Relaxed structures: P4/nmm PbClF(001) on Pm-3m SrZrO3(100)

1 cell of PbClF(001) on 1 of SrZrO3(100), with [010] along [010]; the film is strained by +1.3% and +1.3% in the plane and −1.5% along its normal. The learned potential PET-MAD placed the film on the substrate, for up to three pairs of terminations. DFT then relaxed up to 6 Å on each side of the interface, with the rest of the substrate held and the rest of the film rigid, and the same atoms of each slab alone.

The interface (6 Cl, 6 F, 15 O, 6 Pb, 5 Sr and 5 Zr atoms), relaxed in r2SCAN+rVV10:
43
Lattice="4.1398 0 0 0 4.1398 0 0 0 53.76" pbc="T T F"
O 0.002 2.064 6.879
Zr 2.068 2.065 6.866
O 2.075 4.136 6.878
Sr 4.132 4.134 8.699
O 2.075 2.068 8.819
O 0.004 2.07 10.905
Zr 2.071 2.069 10.911
O 2.084 4.139 10.908
Sr 0 0 12.957
O 2.07 2.07 12.957
O 2.07 0 15.026
O 0 2.07 15.026
Zr 2.07 2.07 15.026
Sr 0 0 17.096
O 2.07 2.07 17.096
O 2.07 0 19.166
O 0 2.07 19.166
Zr 2.07 2.07 19.166
Sr 4.053 0.002 21.169
O 2.144 2.068 21.229
Zr 2.032 2.069 23.339
O 4.135 2.066 23.252
O 2.041 4.138 23.278
Sr 3.983 0 25.013
O 2.269 2.068 25.381
Cl 0.267 4.135 27.781
Pb 2.308 2.064 28.556
F 0.26 2.073 30.039
F 2.322 4.132 30.038
Pb 0.252 0.002 31.49
Cl 2.327 2.071 32.509
Cl 0.257 0 34.634
Pb 2.326 2.07 35.659
F 2.327 0.001 37.117
F 0.256 2.07 37.115
Pb 0.257 0.001 38.573
Cl 2.327 2.071 39.597
Cl 0.257 0 41.722
Pb 2.326 2.071 42.766
F 2.331 0.004 44.227
F 0.259 2.075 44.222
Pb 0.244 4.126 45.696
Cl 2.332 2.079 46.746

The strained slab of P4/nmm PbClF(001) alone (6 Cl, 6 F and 6 Pb atoms), relaxed in r2SCAN+rVV10:
18
Lattice="4.1398 0 0 0 4.1398 0 0 0 33.6" pbc="T T F"
Cl 0.285 0.004 7.21
Pb 2.345 2.058 8.258
F 2.35 0 9.713
F 0.281 2.066 9.708
Pb 0.28 4.136 11.163
Cl 2.349 2.068 12.194
Cl 0.279 4.137 14.319
Pb 2.349 2.067 15.344
F 0.279 2.067 16.8
F 2.349 4.138 16.802
Pb 0.279 4.138 18.258
Cl 2.349 2.068 19.282
Cl 0.279 4.137 21.407
Pb 2.348 2.068 22.451
F 2.353 0.002 23.912
F 0.281 2.072 23.907
Pb 0.266 4.123 25.381
Cl 2.355 2.076 26.431

The interface (6 Cl, 6 F, 15 O, 6 Pb, 5 Sr and 5 Zr atoms), relaxed in r2SCAN+rVV10:
43
Lattice="4.1398 0 0 0 4.1398 0 0 0 53.76" pbc="T T F"
O 2.052 2.053 6.649
Sr 0.012 0.011 6.96
Zr 2.069 2.069 8.675
O 4.137 2.063 8.732
O 2.067 4.137 8.731
O 2.069 2.069 10.806
Sr 0 4.137 10.867
O 2.07 0 12.862
O 0 2.07 12.862
Zr 2.07 2.07 12.862
Sr 0 0 14.932
O 2.07 2.07 14.932
O 2.07 0 17.002
O 0 2.07 17.002
Zr 2.07 2.07 17.002
Sr 0 0 19.072
O 2.07 2.07 19.072
O 2.072 0.003 21.132
O 0.001 2.075 21.132
Zr 2.07 2.072 21.125
O 2.07 2.077 23.216
Sr 4.136 4.138 23.318
O 2.069 0.004 25.19
Zr 2.068 2.073 25.189
O 4.139 2.074 25.19
Cl 2.065 2.091 27.965
Pb 4.136 0.026 28.783
F 2.064 0.026 30.263
F 4.136 2.094 30.264
Pb 2.066 2.097 31.72
Cl 4.134 0.029 32.739
Cl 2.064 2.098 34.864
Pb 4.133 0.028 35.889
F 2.063 0.028 37.345
F 4.135 2.099 37.347
Pb 2.064 2.099 38.803
Cl 4.134 0.029 39.827
Cl 2.064 2.098 41.952
Pb 4.133 0.029 42.996
F 2.066 0.033 44.452
F 4.138 2.102 44.456
Pb 2.051 2.084 45.926
Cl 0 0.037 46.975
